Relaxed structures: F-43m GaP(110) on Pnnm RuSb2(110)

4 cells of GaP(110) on 3 of RuSb2(110), with [1-11] along [1-11]; the film is strained by +2.0% and +1.0% in the plane and −0.6% along its normal. The learned potential PET-MAD placed the film on the substrate, for up to three pairs of terminations. DFT then relaxed up to 6 Å on each side of the interface, with the rest of the substrate held and the rest of the film rigid, and the same atoms of each slab alone.

The interface (40 Ga, 40 P, 30 Ru and 60 Sb atoms), relaxed in r2SCAN+rVV10:
170
Lattice="3.2012 8.9645 0 -9.6037 0 0 0 0 53.76" pbc="T T F"
Sb -6.402 3.891 6.77
Sb -3.2 3.891 6.77
Sb 0.001 3.891 6.77
Sb -4.799 8.887 7.713
Sb -1.598 8.887 7.713
Sb 1.603 8.887 7.713
Ru -8.003 2.451 8.399
Ru -4.802 2.451 8.399
Ru -1.601 2.451 8.399
Ru -6.402 6.933 8.486
Ru -3.201 6.933 8.486
Ru 0 6.933 8.486
Sb -4.798 4.994 9.296
Sb -1.597 4.994 9.296
Sb 1.604 4.994 9.296
Sb -6.401 1.89 10.46
Sb -3.199 1.89 10.46
Sb 0.002 1.89 10.46
Sb -6.402 8.002 10.858
Sb -3.201 8.002 10.858
Sb 0 8.002 10.858
Sb -4.802 4.89 12.126
Sb -1.601 4.89 12.126
Sb 1.601 4.89 12.126
Ru -6.403 2.922 12.911
Ru -3.201 2.922 12.911
Ru 0 2.922 12.911
Ru -4.802 7.405 12.911
Ru -1.601 7.405 12.911
Ru 1.601 7.405 12.911
Sb -8.003 0.955 13.697
Sb -4.802 0.955 13.697
Sb -1.601 0.955 13.697
Sb -6.402 6.853 14.957
Sb -3.201 6.853 14.957
Sb 0 6.853 14.957
Sb -6.403 3.994 15.318
Sb -3.201 3.994 15.318
Sb 0 3.994 15.318
Sb -8.003 0.928 16.578
Sb -4.802 0.928 16.578
Sb -1.601 0.928 16.578
Ru -8.003 3.442 17.363
Ru -4.802 3.442 17.363
Ru -1.601 3.442 17.363
Ru -6.403 7.925 17.363
Ru -3.201 7.925 17.363
Ru 0 7.925 17.363
Sb -4.802 5.957 18.149
Sb -1.601 5.957 18.149
Sb 1.601 5.957 18.149
Sb -6.403 2.891 19.409
Sb -3.201 2.891 19.409
Sb 0 2.891 19.409
Sb -6.403 0.032 19.77
Sb -3.201 0.032 19.77
Sb 0 0.032 19.77
Sb -4.802 5.93 21.03
Sb -1.601 5.93 21.03
Sb 1.601 5.93 21.03
Ru -6.403 3.962 21.815
Ru -3.201 3.962 21.815
Ru 0 3.962 21.815
Ru -4.802 8.445 21.815
Ru -1.601 8.445 21.815
Ru 1.601 8.445 21.815
Sb -8.003 1.994 22.601
Sb -4.802 1.994 22.601
Sb -1.601 1.994 22.601
Sb -0.01 7.89 23.826
Sb -3.223 7.818 23.898
Sb -6.423 7.914 23.868
Sb 0.055 5.042 24.157
Sb -6.483 5.062 24.16
Sb -3.21 4.928 24.328
Sb -7.987 1.885 25.539
Sb -4.91 1.935 25.543
Sb -1.603 1.927 25.462
Ru -3.253 -0.001 26.133
Ru -1.29 4.412 26.217
Ru -5.115 4.467 26.202
Ru 1.568 4.469 26.257
Ru 3.147 8.903 26.343
Ru -3.227 8.771 26.493
Sb -1.53 6.911 26.836
Sb -4.967 6.921 26.909
Sb 1.426 7.003 27.057
Sb -3.212 4.231 27.836
Sb 0.097 3.269 28.099
Sb -6.501 4.182 28.335
Ga -9.105 0.55 28.879
P -6.664 0.23 29.178
P -6.345 6.397 29.641
P -3.372 2.219 29.659
Ga 0.858 6.771 29.733
Ga -5.72 2.222 29.928
P -0.244 4.704 30.103
Ga -2.587 4.426 30.282
Ga -2.665 8.027 31.279
P -0.153 1.087 31.372
P -0.215 7.946 31.49
Ga -2.494 1.152 31.591
Ga 0.631 3.292 31.744
Ga -5.805 5.556 31.744
P -6.604 3.339 31.781
P -3.467 5.808 31.82
P -6.591 0.017 33.418
Ga -8.998 0.059 33.419
P -3.375 2.286 33.496
P -6.665 6.8 33.528
Ga 0.551 6.787 33.467
Ga -5.757 2.208 33.605
Ga -2.568 4.523 33.585
P -0.207 4.53 33.563
Ga -2.601 1.16 35.424
P -0.213 1.169 35.424
P -6.615 3.41 35.424
Ga 0.6 3.401 35.424
Ga -5.802 5.642 35.424
P -3.414 5.651 35.424
Ga -2.601 7.884 35.424
P -0.213 7.892 35.424
Ga -9.003 0.04 37.333
P -6.615 0.048 37.333
Ga -5.802 2.281 37.333
P -3.414 2.289 37.333
Ga -2.601 4.522 37.333
P -0.212 4.531 37.333
P -6.615 6.772 37.333
Ga 0.6 6.763 37.333
Ga -2.601 1.16 39.243
P -0.213 1.169 39.242
P -6.615 3.41 39.242
Ga 0.6 3.401 39.243
Ga -5.802 5.642 39.243
P -3.414 5.651 39.242
Ga -2.601 7.884 39.243
P -0.213 7.892 39.242
Ga -9.003 0.04 41.152
P -6.615 0.048 41.152
Ga -5.802 2.281 41.152
P -3.414 2.289 41.152
Ga -2.601 4.522 41.152
P -0.212 4.531 41.152
P -6.615 6.772 41.152
Ga 0.6 6.763 41.152
Ga -2.589 1.152 43.038
Ga 0.612 3.393 43.038
Ga -5.79 5.634 43.038
Ga -2.589 7.875 43.038
P -0.198 1.153 43.07
P -6.601 3.394 43.07
P -3.399 5.636 43.07
P -0.198 7.877 43.07
Ga -8.999 0.041 45.03
P -6.615 0.055 44.958
Ga -5.797 2.283 45.03
P -3.414 2.296 44.958
Ga -2.596 4.524 45.03
P -0.213 4.537 44.958
P -6.615 6.778 44.958
Ga 0.605 6.765 45.03
Ga -2.375 0.855 46.463
Ga 0.826 3.096 46.463
Ga -5.576 5.338 46.463
Ga -2.375 7.579 46.463
P -0.128 1.055 47.05
P -6.53 3.296 47.05
P -3.329 5.537 47.05
P -0.128 7.779 47.05

The strained slab of F-43m GaP(110) alone (40 Ga and 40 P atoms), relaxed in r2SCAN+rVV10:
80
Lattice="3.2012 8.9645 0 -9.6037 0 0 0 0 30.72" pbc="T T F"
P -3.531 2.062 6.598
P -0.331 4.303 6.598
P -6.734 6.543 6.598
P -3.531 8.786 6.598
Ga -5.779 1.863 7.184
Ga -2.578 4.104 7.184
Ga 0.622 6.344 7.184
Ga -5.778 8.584 7.187
Ga -2.799 1.048 8.618
Ga 0.402 3.289 8.618
Ga -6 5.53 8.618
Ga -2.799 7.771 8.618
P -0.416 1.062 8.691
P -6.818 3.303 8.69
P -3.617 5.544 8.69
P -0.416 7.785 8.69
Ga -5.993 2.158 10.609
P -3.602 2.16 10.578
Ga -2.792 4.399 10.609
P -0.401 4.401 10.578
P -6.804 6.642 10.578
Ga 0.409 6.64 10.609
Ga -5.993 8.881 10.609
P -3.602 8.883 10.578
Ga -2.804 1.046 12.496
P -0.416 1.055 12.496
P -6.819 3.296 12.496
Ga 0.397 3.287 12.496
Ga -6.006 5.529 12.496
P -3.617 5.537 12.496
Ga -2.804 7.77 12.496
P -0.416 7.778 12.496
Ga -6.006 2.167 14.405
P -3.617 2.176 14.405
Ga -2.804 4.408 14.405
P -0.416 4.417 14.405
Ga 0.397 6.649 14.405
P -6.819 6.658 14.405
Ga -6.006 8.89 14.405
P -3.617 8.899 14.405
Ga -2.804 1.046 16.314
P -0.416 1.055 16.314
P -6.819 3.296 16.314
Ga 0.397 3.287 16.314
Ga -6.006 5.529 16.314
P -3.617 5.537 16.314
Ga -2.804 7.77 16.314
P -0.416 7.778 16.314
Ga -6.006 2.167 18.224
P -3.617 2.176 18.223
Ga -2.804 4.408 18.224
P -0.416 4.417 18.223
Ga 0.397 6.649 18.224
P -6.819 6.658 18.223
Ga -6.006 8.89 18.224
P -3.617 8.899 18.223
Ga -2.793 1.038 20.11
P -0.402 1.039 20.142
P -6.804 3.28 20.142
Ga 0.409 3.279 20.11
Ga -5.994 5.52 20.11
P -3.603 5.522 20.142
Ga -2.793 7.761 20.11
P -0.402 7.763 20.142
P -3.618 2.182 22.03
P -0.417 4.423 22.03
P -6.819 6.664 22.03
P -3.618 8.905 22.03
Ga -6.001 2.169 22.102
Ga -2.8 4.41 22.102
Ga 0.401 6.651 22.102
Ga -6.001 8.892 22.102
Ga -2.578 0.741 23.535
Ga 0.623 2.982 23.535
Ga -5.78 5.224 23.535
Ga -2.578 7.465 23.535
P -0.331 0.941 24.122
P -6.733 3.182 24.122
P -3.532 5.423 24.122
P -0.331 7.665 24.122
